Relaxed structures from a DFT study of Li on Be's site in BeO (P63mc)

They can include metastable forms and reference structures, such as a clean host or a free molecule. Learned potentials proposed many of the starting structures, and made any amorphous part.

A periodic cell (149 Be, 1 Li and 150 O atoms, net moment 1 μB), relaxed in r2SCAN:
300
Lattice="13.4541 0 0 -6.727 11.6516 0 0 0 13.1118" pbc="T T T"
Be 5.379 1.545 0.003
Be 8.074 1.545 0.003
Be -0.001 1.553 0
Be 2.689 1.553 0
Be 10.764 1.553 0
Be -1.344 3.884 0
Be 1.343 3.884 0
Be 4.027 3.887 0.003
Be 6.726 3.884 0.001
Be 9.426 3.887 0.003
Be -2.689 6.216 -0.001
Be -0.001 6.215 0
Be 2.688 6.216 -0.001
Be 5.374 6.22 0.003
Be 8.079 6.22 0.003
Be -4.036 8.546 0
Be -1.346 8.544 0
Be 1.344 8.544 0
Be 4.034 8.546 0
Be 6.726 8.546 0
Be -5.383 10.875 0
Be -2.692 10.873 0
Be -0.001 10.872 -0.001
Be 2.691 10.873 0
Be 5.381 10.875 0
O -0.001 1.553 1.651
O 2.689 1.553 1.651
O 5.381 1.553 1.655
O 8.072 1.553 1.655
O 10.763 1.553 1.651
O -1.346 3.884 1.651
O 1.344 3.884 1.651
O 4.035 3.884 1.655
O 6.726 3.884 1.656
O 9.418 3.884 1.655
O -2.691 6.214 1.651
O -0.001 6.214 1.651
O 2.69 6.214 1.651
O 5.381 6.215 1.655
O 8.072 6.215 1.655
O -4.037 8.545 1.651
O -1.346 8.545 1.651
O 1.345 8.545 1.651
O 4.035 8.545 1.651
O 6.726 8.545 1.651
O -5.383 10.875 1.651
O -2.692 10.875 1.651
O -0.001 10.875 1.651
O 2.69 10.875 1.651
O 5.381 10.875 1.651
Be 1.344 0.776 2.186
Be 4.033 0.775 2.186
Be 6.726 0.774 2.186
Be 9.42 0.775 2.186
Be 12.109 0.776 2.186
Be -0.001 3.107 2.185
Be 2.687 3.106 2.186
Be 5.381 3.107 2.191
Be 8.071 3.107 2.191
Be 10.765 3.106 2.186
Be -1.345 5.438 2.186
Be 1.344 5.438 2.186
Be 4.033 5.439 2.186
Be 6.726 5.437 2.191
Be 9.419 5.439 2.186
Be -2.691 7.768 2.186
Be -0.001 7.768 2.186
Be 2.69 7.768 2.186
Be 5.381 7.771 2.186
Be 8.072 7.771 2.186
Be -4.037 10.098 2.185
Be -1.346 10.097 2.186
Be 1.345 10.097 2.186
Be 4.036 10.098 2.185
Be 6.726 10.099 2.186
O 1.344 0.777 3.836
O 4.034 0.776 3.835
O 6.726 0.775 3.835
O 9.418 0.776 3.835
O 12.108 0.777 3.836
O -0.001 3.107 3.835
O 2.689 3.106 3.835
O 5.382 3.108 3.842
O 8.07 3.108 3.842
O 10.764 3.106 3.835
O -1.346 5.438 3.835
O 1.344 5.438 3.835
O 4.034 5.438 3.835
O 6.726 5.436 3.842
O 9.418 5.438 3.835
O -2.691 7.768 3.835
O -0.001 7.768 3.835
O 2.69 7.768 3.835
O 5.381 7.769 3.835
O 8.072 7.769 3.835
O -4.037 10.098 3.835
O -1.346 10.098 3.835
O 1.345 10.098 3.835
O 4.036 10.098 3.835
O 6.726 10.098 3.836
Be -0.001 1.554 4.371
Be 2.69 1.553 4.372
Be 5.38 1.551 4.371
Be 8.073 1.551 4.371
Be 10.763 1.553 4.372
Be -1.345 3.885 4.371
Be 1.344 3.885 4.371
Be 4.033 3.884 4.371
Be 6.726 3.884 4.395
Be 9.42 3.884 4.371
Be -2.69 6.215 4.372
Be -0.001 6.215 4.371
Be 2.689 6.215 4.372
Be 5.379 6.216 4.371
Be 8.073 6.216 4.371
Be -4.036 8.545 4.371
Be -1.346 8.544 4.371
Be 1.344 8.544 4.371
Be 4.034 8.545 4.371
Be 6.726 8.545 4.372
Be -5.382 10.875 4.371
Be -2.692 10.874 4.371
Be -0.001 10.873 4.372
Be 2.69 10.874 4.371
Be 5.381 10.875 4.371
O 5.379 1.542 6.013
O 8.073 1.542 6.013
O -0.001 1.554 6.021
O 2.689 1.553 6.022
O 10.764 1.553 6.022
O -1.343 3.885 6.018
O 1.341 3.885 6.018
O 4.025 3.888 6.013
O 9.428 3.888 6.013
O -2.688 6.216 6.021
O -0.001 6.215 6.02
O 2.687 6.216 6.021
O 5.372 6.221 6.013
O 8.081 6.221 6.013
O -4.034 8.547 6.018
O -1.345 8.544 6.02
O 1.344 8.544 6.02
O 4.032 8.547 6.018
O 6.726 8.546 6.022
O -5.382 10.875 6.021
O -2.692 10.871 6.018
O -0.001 10.871 6.021
O 2.691 10.871 6.018
O 5.381 10.875 6.021
O 6.726 3.884 6.054
Be 1.344 0.776 6.557
Be 4.033 0.771 6.558
Be 6.726 0.776 6.556
Be 9.419 0.771 6.558
Be 12.109 0.776 6.557
Be -0.001 3.108 6.557
Be 2.684 3.108 6.558
Be 5.362 3.096 6.569
Be 8.091 3.096 6.569
Be 10.769 3.108 6.558
Be -1.345 5.438 6.556
Be 1.344 5.438 6.556
Be 4.035 5.438 6.556
Be 9.418 5.438 6.556
Be 6.726 5.459 6.569
Be -2.69 7.768 6.556
Be -0.001 7.768 6.556
Be 2.689 7.768 6.556
Be 5.377 7.773 6.558
Be 8.075 7.773 6.558
Be -4.036 10.098 6.557
Be -1.346 10.097 6.556
Be 1.345 10.097 6.556
Be 4.035 10.098 6.557
Be 6.726 10.099 6.557
O 4.016 0.747 8.207
O 9.436 0.747 8.207
O 1.34 0.774 8.207
O 6.726 0.775 8.207
O 12.113 0.774 8.207
O 5.238 3.025 8.172
O 8.214 3.025 8.172
O -0.001 3.108 8.207
O 2.655 3.106 8.207
O 10.798 3.106 8.207
O -1.343 5.44 8.207
O 1.342 5.44 8.207
O 4.034 5.439 8.207
O 9.419 5.439 8.207
O 6.726 5.602 8.172
O -2.688 7.769 8.207
O -0.001 7.768 8.207
O 2.687 7.769 8.207
O 5.365 7.799 8.207
O 8.088 7.799 8.207
O -4.037 10.098 8.207
O -1.345 10.095 8.207
O 1.344 10.095 8.207
O 4.035 10.098 8.207
O 6.726 10.104 8.207
Li 6.726 3.884 8.641
Be 5.359 1.547 8.729
Be 8.094 1.547 8.729
Be -0.001 1.554 8.74
Be 2.685 1.55 8.736
Be 10.768 1.55 8.736
Be -1.337 3.885 8.742
Be 1.336 3.885 8.742
Be 4.018 3.868 8.729
Be 9.434 3.868 8.729
Be -2.693 6.213 8.738
Be -0.001 6.216 8.74
Be 2.692 6.213 8.738
Be 5.386 6.237 8.729
Be 8.067 6.237 8.729
Be -1.345 8.544 8.74
Be 1.343 8.544 8.74
Be -4.032 8.552 8.742
Be 4.03 8.552 8.742
Be 6.726 8.551 8.736
Be -5.382 10.875 8.74
Be -2.695 10.867 8.742
Be -0.001 10.876 8.738
Be 2.694 10.867 8.742
Be 5.381 10.875 8.74
O 5.377 1.549 10.397
O 8.076 1.549 10.397
O -0.001 1.554 10.393
O 2.689 1.553 10.393
O 10.764 1.553 10.393
O -1.343 3.886 10.396
O 1.341 3.886 10.396
O 4.03 3.883 10.397
O 9.423 3.883 10.397
O -2.691 6.215 10.393
O -0.001 6.215 10.393
O 2.689 6.215 10.393
O 5.379 6.22 10.397
O 8.074 6.22 10.397
O -4.034 8.547 10.396
O -1.345 8.544 10.393
O 1.344 8.544 10.393
O 4.032 8.547 10.396
O 6.726 8.546 10.393
O -5.382 10.875 10.393
O -2.692 10.871 10.396
O -0.001 10.874 10.393
O 2.69 10.871 10.396
O 5.381 10.875 10.393
O 6.726 3.884 10.562
Be 1.344 0.777 10.925
Be 4.033 0.773 10.925
Be 6.726 0.777 10.921
Be 9.42 0.773 10.925
Be 12.109 0.777 10.925
Be -0.001 3.107 10.928
Be 2.685 3.107 10.925
Be 5.362 3.096 10.926
Be 8.091 3.096 10.926
Be 10.767 3.107 10.925
Be -1.345 5.438 10.926
Be 1.344 5.438 10.926
Be 4.036 5.437 10.921
Be 9.417 5.437 10.921
Be 6.726 5.46 10.926
Be -2.691 7.768 10.926
Be -0.001 7.768 10.926
Be 2.689 7.768 10.926
Be 5.379 7.772 10.925
Be 8.074 7.772 10.925
Be -4.037 10.098 10.928
Be -1.346 10.097 10.926
Be 1.344 10.097 10.926
Be 4.035 10.098 10.928
Be 6.726 10.099 10.925
O 1.344 0.777 12.578
O 4.034 0.775 12.58
O 6.726 0.776 12.58
O 9.419 0.775 12.58
O 12.108 0.777 12.578
O -0.001 3.107 12.58
O 2.688 3.107 12.58
O 5.373 3.103 12.599
O 8.079 3.103 12.599
O 10.765 3.107 12.58
O -1.346 5.438 12.579
O 1.344 5.438 12.579
O 4.035 5.438 12.58
O 6.726 5.446 12.599
O 9.418 5.438 12.58
O -2.691 7.768 12.579
O -0.001 7.768 12.579
O 2.69 7.768 12.579
O 5.38 7.77 12.58
O 8.073 7.77 12.58
O -4.037 10.098 12.58
O -1.346 10.097 12.579
O 1.345 10.097 12.579
O 4.036 10.098 12.58
O 6.726 10.099 12.578

A periodic cell (149 Be, 1 Li and 150 O atoms, charge -1), relaxed in r2SCAN:
300
Lattice="13.4541 0 0 -6.727 11.6516 0 0 0 13.1118" pbc="T T T"
Be -0.001 1.553 -0.001
Be 2.69 1.554 -0.001
Be 5.378 1.555 0.005
Be 8.073 1.555 0.005
Be 10.761 1.554 -0.001
Be -1.347 3.883 -0.001
Be 1.345 3.883 -0.001
Be 4.035 3.882 0.005
Be 9.417 3.882 0.005
Be -0.001 6.214 -0.001
Be 5.382 6.215 0.005
Be 8.069 6.215 0.005
Be -4.038 8.544 -0.001
Be -1.347 8.545 -0.001
Be 1.344 8.545 -0.001
Be 4.036 8.544 -0.001
Be 6.726 8.544 -0.001
Be -5.383 10.875 -0.001
Be -2.692 10.876 -0.001
Be 2.69 10.876 -0.001
Be 5.38 10.875 -0.001
O 5.379 1.55 1.658
O 8.072 1.55 1.658
O -0.001 1.553 1.651
O 2.688 1.553 1.651
O 10.763 1.553 1.651
O -1.345 3.885 1.651
O 1.343 3.885 1.651
O 4.031 3.885 1.658
O 6.726 3.884 1.656
O 9.42 3.885 1.658
O -2.69 6.216 1.651
O -0.001 6.215 1.651
O 2.687 6.216 1.651
O 5.377 6.217 1.658
O 8.074 6.217 1.658
O -4.036 8.546 1.651
O -1.346 8.544 1.651
O 1.344 8.544 1.651
O 4.034 8.545 1.651
O 6.726 8.546 1.651
O -5.383 10.875 1.651
O -2.692 10.874 1.651
O -0.001 10.873 1.651
O 2.69 10.873 1.651
O 5.381 10.875 1.651
Be 1.345 0.777 2.186
Be 4.035 0.777 2.187
Be 6.726 0.776 2.188
Be 9.416 0.777 2.187
Be 12.107 0.777 2.186
Be -0.001 3.108 2.185
Be 2.69 3.108 2.187
Be 5.383 3.109 2.189
Be 8.068 3.109 2.189
Be 10.762 3.107 2.187
Be -1.347 5.438 2.185
Be 1.344 5.438 2.185
Be 4.034 5.438 2.188
Be 6.726 5.434 2.189
Be 9.417 5.438 2.188
Be -2.692 7.767 2.185
Be -0.001 7.768 2.185
Be 2.689 7.768 2.185
Be 5.38 7.768 2.187
Be 8.071 7.768 2.187
Be -4.037 10.098 2.186
Be -1.346 10.098 2.185
Be 1.344 10.098 2.185
Be 4.034 10.098 2.186
Be 6.726 10.097 2.186
O 1.343 0.776 3.836
O 4.031 0.775 3.834
O 6.726 0.773 3.832
O 9.42 0.775 3.834
O 12.108 0.776 3.836
O -0.001 3.107 3.835
O 2.686 3.105 3.834
O 5.381 3.108 3.839
O 8.071 3.107 3.839
O 10.766 3.105 3.834
O -1.346 5.438 3.835
O 1.343 5.438 3.835
O 4.031 5.44 3.832
O 6.726 5.437 3.839
O 9.42 5.44 3.832
O -2.691 7.769 3.835
O -0.001 7.768 3.835
O 2.689 7.769 3.835
O 5.38 7.772 3.834
O 8.071 7.772 3.834
O -4.038 10.099 3.835
O -1.347 10.097 3.835
O 1.344 10.097 3.835
O 4.035 10.099 3.835
O 6.726 10.099 3.836
Be -0.001 1.554 4.372
Be 2.69 1.554 4.374
Be 5.381 1.553 4.373
Be 8.071 1.553 4.373
Be 10.761 1.554 4.374
Be -1.347 3.884 4.372
Be 1.344 3.884 4.372
Be 4.034 3.885 4.373
Be 6.726 3.884 4.397
Be 9.417 3.885 4.373
Be -2.693 6.214 4.373
Be -0.001 6.214 4.372
Be 2.69 6.214 4.373
Be 5.379 6.214 4.373
Be 8.072 6.214 4.373
Be -4.038 8.545 4.372
Be -1.347 8.545 4.372
Be 1.344 8.545 4.372
Be 4.035 8.545 4.372
Be 6.726 8.544 4.374
Be -5.383 10.875 4.372
Be -2.692 10.876 4.372
Be -0.001 10.876 4.373
Be 2.69 10.875 4.372
Be 5.38 10.875 4.372
O 5.378 1.539 6.006
O 8.073 1.538 6.006
O -0.001 1.554 6.021
O 2.688 1.553 6.021
O 10.763 1.553 6.021
O -1.342 3.886 6.018
O 1.34 3.886 6.018
O 4.021 3.89 6.006
O 6.726 3.884 6.043
O 9.431 3.89 6.006
O -2.687 6.217 6.02
O -0.001 6.216 6.021
O 2.684 6.217 6.02
O 5.368 6.224 6.006
O 8.083 6.224 6.007
O -4.034 8.548 6.018
O -1.346 8.544 6.021
O 1.343 8.544 6.021
O 4.031 8.548 6.018
O 6.726 8.546 6.021
O -5.383 10.875 6.021
O -2.693 10.87 6.018
O -0.001 10.869 6.02
O 2.69 10.87 6.018
O 5.38 10.875 6.021
Be 1.345 0.778 6.558
Be 4.038 0.775 6.561
Be 6.726 0.781 6.557
Be 9.414 0.775 6.561
Be 12.106 0.778 6.558
Be -0.001 3.109 6.558
Be 2.689 3.111 6.561
Be 5.364 3.098 6.58
Be 8.088 3.098 6.58
Be 10.763 3.11 6.561
Be -1.347 5.438 6.557
Be 1.345 5.438 6.557
Be 4.038 5.436 6.557
Be 9.413 5.436 6.557
Be 6.726 5.457 6.58
Be -2.692 7.767 6.557
Be -0.001 7.768 6.557
Be 2.689 7.767 6.557
Be 5.377 7.767 6.561
Be 8.074 7.767 6.561
Be -4.036 10.097 6.558
Be -1.346 10.099 6.557
Be 1.343 10.099 6.557
Be 4.033 10.097 6.558
Be 6.726 10.097 6.558
O 4.016 0.747 8.207
O 9.436 0.747 8.207
O 1.339 0.774 8.207
O 6.726 0.774 8.203
O 12.112 0.774 8.207
O 5.243 3.028 8.158
O 8.209 3.028 8.158
O -0.001 3.108 8.207
O 2.654 3.106 8.207
O 10.797 3.106 8.207
O -1.344 5.44 8.207
O 1.341 5.44 8.207
O 4.032 5.439 8.203
O 9.419 5.439 8.203
O 6.726 5.597 8.158
O -2.689 7.769 8.207
O -0.001 7.768 8.207
O 2.686 7.769 8.207
O 5.364 7.799 8.207
O 8.087 7.799 8.207
O -4.037 10.098 8.207
O -1.346 10.095 8.207
O 1.343 10.095 8.207
O 4.035 10.098 8.207
O 6.726 10.104 8.207
Be -0.001 1.554 8.74
Be 2.689 1.553 8.737
Be 5.363 1.564 8.73
Be 8.088 1.564 8.73
Be 10.763 1.553 8.737
Be -1.342 3.884 8.742
Be 1.339 3.884 8.742
Be 4.035 3.864 8.73
Li 6.726 3.884 8.725
Be 9.416 3.864 8.73
Be -2.7 6.21 8.739
Be -0.001 6.215 8.741
Be 2.697 6.21 8.739
Be 5.398 6.224 8.73
Be 8.054 6.224 8.73
Be -4.035 8.549 8.742
Be -1.346 8.545 8.741
Be 1.344 8.544 8.741
Be 4.033 8.549 8.742
Be 6.726 8.546 8.737
Be -5.383 10.875 8.74
Be -2.695 10.871 8.742
Be -0.001 10.884 8.739
Be 2.692 10.871 8.742
Be 5.38 10.875 8.74
O -0.001 1.554 10.393
O 2.688 1.553 10.393
O 5.378 1.55 10.397
O 8.074 1.55 10.397
O 10.763 1.553 10.393
O -1.344 3.886 10.396
O 1.341 3.886 10.396
O 4.03 3.884 10.397
O 9.421 3.884 10.397
O -2.691 6.215 10.393
O -0.001 6.216 10.394
O 2.688 6.215 10.393
O 5.378 6.218 10.397
O 8.073 6.218 10.397
O -4.035 8.547 10.396
O -1.346 8.544 10.394
O 1.343 8.544 10.394
O 4.032 8.547 10.396
O 6.726 8.546 10.393
O -5.383 10.875 10.393
O -2.692 10.872 10.396
O -0.001 10.874 10.393
O 2.69 10.872 10.396
O 5.38 10.875 10.393
O 6.726 3.884 10.546
Be 1.346 0.778 10.925
Be 4.04 0.781 10.924
Be 6.726 0.787 10.92
Be 9.411 0.781 10.924
Be 12.105 0.778 10.925
Be -0.001 3.109 10.927
Be 2.696 3.11 10.924
Be 5.397 3.117 10.935
Be 8.054 3.117 10.935
Be 10.756 3.11 10.924
Be -1.349 5.438 10.925
Be 1.346 5.438 10.925
Be 4.043 5.433 10.92
Be 6.726 5.418 10.936
Be 9.408 5.433 10.92
Be -2.693 7.766 10.925
Be -0.001 7.768 10.926
Be 2.691 7.766 10.925
Be 5.381 7.761 10.924
Be 8.07 7.761 10.924
Be -4.036 10.098 10.927
Be -1.346 10.1 10.925
Be 1.343 10.1 10.925
Be 4.034 10.097 10.927
Be 6.726 10.096 10.925
O 1.343 0.776 12.578
O 4.032 0.774 12.581
O 6.726 0.777 12.582
O 9.419 0.774 12.581
O 12.108 0.776 12.578
O -0.001 3.107 12.58
O 2.685 3.106 12.581
O 5.365 3.098 12.608
O 8.087 3.098 12.608
O 10.766 3.106 12.581
O -1.346 5.438 12.579
O 1.343 5.438 12.579
O 4.035 5.438 12.582
O 9.417 5.438 12.582
O 6.726 5.455 12.608
O -2.691 7.768 12.579
O -0.001 7.768 12.578
O 2.689 7.768 12.579
O 5.379 7.772 12.581
O 8.073 7.772 12.581
O -4.038 10.099 12.58
O -1.347 10.097 12.579
O 1.344 10.097 12.579
O 4.035 10.098 12.58
O 6.726 10.099 12.578
Be 6.726 3.884 13.101
Be -2.695 6.213 13.11
Be 2.692 6.213 13.11
Be -0.001 10.878 13.11

The perfect supercell (150 Be and 150 O atoms), relaxed in HSEsol:
300
Lattice="13.3585 0 0 -6.6792 11.5688 0 0 0 13.0094" pbc="T T T"
Be -0.001 1.543 0
Be 2.671 1.543 0
Be 5.343 1.543 0
Be 8.014 1.543 0
Be 10.686 1.543 0
Be -1.337 3.856 0
Be 1.335 3.856 0
Be 4.007 3.856 0
Be 6.679 3.856 0
Be 9.35 3.856 0
Be -2.672 6.17 0
Be -0.001 6.17 0
Be 2.671 6.17 0
Be 5.343 6.17 0
Be 8.014 6.17 0
Be -4.008 8.484 0
Be -1.337 8.484 0
Be 1.335 8.484 0
Be 4.007 8.484 0
Be 6.679 8.484 0
Be -5.344 10.798 0
Be -2.672 10.798 0
Be -0.001 10.798 0
Be 2.671 10.798 0
Be 5.343 10.798 0
O -0.001 1.543 1.639
O 2.671 1.543 1.639
O 5.343 1.543 1.639
O 8.014 1.543 1.639
O 10.686 1.543 1.639
O -1.337 3.856 1.639
O 1.335 3.856 1.639
O 4.007 3.856 1.639
O 6.679 3.856 1.639
O 9.35 3.856 1.639
O -2.672 6.17 1.639
O -0.001 6.17 1.639
O 2.671 6.17 1.639
O 5.343 6.17 1.639
O 8.014 6.17 1.639
O -4.008 8.484 1.639
O -1.337 8.484 1.639
O 1.335 8.484 1.639
O 4.007 8.484 1.639
O 6.679 8.484 1.639
O -5.344 10.798 1.639
O -2.672 10.798 1.639
O -0.001 10.798 1.639
O 2.671 10.798 1.639
O 5.343 10.798 1.639
Be 1.335 0.771 2.169
Be 4.007 0.771 2.169
Be 6.679 0.771 2.169
Be 9.35 0.771 2.169
Be 12.022 0.771 2.169
Be -0.001 3.085 2.169
Be 2.671 3.085 2.169
Be 5.343 3.085 2.169
Be 8.014 3.085 2.169
Be 10.686 3.085 2.169
Be -1.337 5.399 2.169
Be 1.335 5.399 2.169
Be 4.007 5.399 2.169
Be 6.679 5.399 2.169
Be 9.35 5.399 2.169
Be -2.672 7.713 2.169
Be -0.001 7.713 2.169
Be 2.671 7.713 2.169
Be 5.343 7.713 2.169
Be 8.014 7.713 2.169
Be -4.008 10.026 2.169
Be -1.337 10.026 2.169
Be 1.335 10.026 2.169
Be 4.007 10.026 2.169
Be 6.679 10.026 2.169
O 1.335 0.771 3.807
O 4.007 0.771 3.807
O 6.679 0.771 3.807
O 9.35 0.771 3.807
O 12.022 0.771 3.807
O -0.001 3.085 3.807
O 2.671 3.085 3.807
O 5.343 3.085 3.807
O 8.014 3.085 3.807
O 10.686 3.085 3.807
O -1.337 5.399 3.807
O 1.335 5.399 3.807
O 4.007 5.399 3.807
O 6.679 5.399 3.807
O 9.35 5.399 3.807
O -2.672 7.713 3.807
O -0.001 7.713 3.807
O 2.671 7.713 3.807
O 5.343 7.713 3.807
O 8.014 7.713 3.807
O -4.008 10.026 3.807
O -1.337 10.026 3.807
O 1.335 10.026 3.807
O 4.007 10.026 3.807
O 6.679 10.026 3.807
Be -0.001 1.543 4.337
Be 2.671 1.543 4.337
Be 5.343 1.543 4.337
Be 8.014 1.543 4.337
Be 10.686 1.543 4.337
Be -1.337 3.856 4.337
Be 1.335 3.856 4.337
Be 4.007 3.856 4.337
Be 6.679 3.856 4.337
Be 9.35 3.856 4.337
Be -2.672 6.17 4.337
Be -0.001 6.17 4.337
Be 2.671 6.17 4.337
Be 5.343 6.17 4.337
Be 8.014 6.17 4.337
Be -4.008 8.484 4.337
Be -1.337 8.484 4.337
Be 1.335 8.484 4.337
Be 4.007 8.484 4.337
Be 6.679 8.484 4.337
Be -5.344 10.798 4.337
Be -2.672 10.798 4.337
Be -0.001 10.798 4.337
Be 2.671 10.798 4.337
Be 5.343 10.798 4.337
O -0.001 1.543 5.975
O 2.671 1.543 5.975
O 5.343 1.543 5.975
O 8.014 1.543 5.975
O 10.686 1.543 5.975
O -1.337 3.856 5.975
O 1.335 3.856 5.975
O 4.007 3.856 5.975
O 6.679 3.856 5.975
O 9.35 3.856 5.975
O -2.672 6.17 5.975
O -0.001 6.17 5.975
O 2.671 6.17 5.975
O 5.343 6.17 5.975
O 8.014 6.17 5.975
O -4.008 8.484 5.975
O -1.337 8.484 5.975
O 1.335 8.484 5.975
O 4.007 8.484 5.975
O 6.679 8.484 5.975
O -5.344 10.798 5.975
O -2.672 10.798 5.975
O -0.001 10.798 5.975
O 2.671 10.798 5.975
O 5.343 10.798 5.975
Be 1.335 0.771 6.505
Be 4.007 0.771 6.505
Be 6.679 0.771 6.505
Be 9.35 0.771 6.505
Be 12.022 0.771 6.505
Be -0.001 3.085 6.505
Be 2.671 3.085 6.505
Be 5.343 3.085 6.505
Be 8.014 3.085 6.505
Be 10.686 3.085 6.505
Be -1.337 5.399 6.505
Be 1.335 5.399 6.505
Be 4.007 5.399 6.505
Be 6.679 5.399 6.505
Be 9.35 5.399 6.505
Be -2.672 7.713 6.505
Be -0.001 7.713 6.505
Be 2.671 7.713 6.505
Be 5.343 7.713 6.505
Be 8.014 7.713 6.505
Be -4.008 10.026 6.505
Be -1.337 10.026 6.505
Be 1.335 10.026 6.505
Be 4.007 10.026 6.505
Be 6.679 10.026 6.505
O 1.335 0.771 8.144
O 4.007 0.771 8.144
O 6.679 0.771 8.144
O 9.35 0.771 8.144
O 12.022 0.771 8.144
O -0.001 3.085 8.144
O 2.671 3.085 8.144
O 5.343 3.085 8.144
O 8.014 3.085 8.144
O 10.686 3.085 8.144
O -1.337 5.399 8.144
O 1.335 5.399 8.144
O 4.007 5.399 8.144
O 6.679 5.399 8.144
O 9.35 5.399 8.144
O -2.672 7.713 8.144
O -0.001 7.713 8.144
O 2.671 7.713 8.144
O 5.343 7.713 8.144
O 8.014 7.713 8.144
O -4.008 10.026 8.144
O -1.337 10.026 8.144
O 1.335 10.026 8.144
O 4.007 10.026 8.144
O 6.679 10.026 8.144
Be -0.001 1.543 8.673
Be 2.671 1.543 8.673
Be 5.343 1.543 8.673
Be 8.014 1.543 8.673
Be 10.686 1.543 8.673
Be -1.337 3.856 8.673
Be 1.335 3.856 8.673
Be 4.007 3.856 8.673
Be 6.679 3.856 8.673
Be 9.35 3.856 8.673
Be -2.672 6.17 8.673
Be -0.001 6.17 8.673
Be 2.671 6.17 8.673
Be 5.343 6.17 8.673
Be 8.014 6.17 8.673
Be -4.008 8.484 8.673
Be -1.337 8.484 8.673
Be 1.335 8.484 8.673
Be 4.007 8.484 8.673
Be 6.679 8.484 8.673
Be -5.344 10.798 8.673
Be -2.672 10.798 8.673
Be -0.001 10.798 8.673
Be 2.671 10.798 8.673
Be 5.343 10.798 8.673
O -0.001 1.543 10.312
O 2.671 1.543 10.312
O 5.343 1.543 10.312
O 8.014 1.543 10.312
O 10.686 1.543 10.312
O -1.336 3.856 10.312
O 1.335 3.856 10.312
O 4.007 3.856 10.312
O 6.679 3.856 10.312
O 9.35 3.856 10.312
O -2.672 6.17 10.312
O -0.001 6.17 10.312
O 2.671 6.17 10.312
O 5.343 6.17 10.312
O 8.014 6.17 10.312
O -4.008 8.484 10.312
O -1.337 8.484 10.312
O 1.335 8.484 10.312
O 4.007 8.484 10.312
O 6.679 8.484 10.312
O -5.344 10.798 10.312
O -2.672 10.798 10.312
O -0.001 10.798 10.312
O 2.671 10.798 10.312
O 5.343 10.798 10.312
Be 1.335 0.771 10.841
Be 4.007 0.771 10.841
Be 6.679 0.771 10.841
Be 9.35 0.771 10.841
Be 12.022 0.771 10.841
Be -0.001 3.085 10.841
Be 2.671 3.085 10.841
Be 5.343 3.085 10.841
Be 8.014 3.085 10.841
Be 10.686 3.085 10.841
Be -1.337 5.399 10.841
Be 1.335 5.399 10.841
Be 4.007 5.399 10.841
Be 6.679 5.399 10.841
Be 9.35 5.399 10.841
Be -2.672 7.713 10.841
Be -0.001 7.713 10.841
Be 2.671 7.713 10.841
Be 5.343 7.713 10.841
Be 8.014 7.713 10.841
Be -4.008 10.026 10.842
Be -1.337 10.026 10.842
Be 1.335 10.026 10.841
Be 4.007 10.026 10.841
Be 6.679 10.026 10.842
O 1.335 0.771 12.48
O 4.007 0.771 12.48
O 6.679 0.771 12.48
O 9.35 0.771 12.48
O 12.022 0.771 12.48
O -0.001 3.085 12.48
O 2.671 3.085 12.48
O 5.343 3.085 12.48
O 8.014 3.085 12.48
O 10.686 3.085 12.48
O -1.337 5.399 12.48
O 1.335 5.399 12.48
O 4.007 5.399 12.48
O 6.679 5.399 12.48
O 9.35 5.399 12.48
O -2.672 7.713 12.48
O -0.001 7.713 12.48
O 2.671 7.713 12.48
O 5.343 7.713 12.48
O 8.014 7.713 12.48
O -4.008 10.026 12.48
O -1.337 10.026 12.48
O 1.335 10.026 12.48
O 4.007 10.026 12.48
O 6.679 10.026 12.48
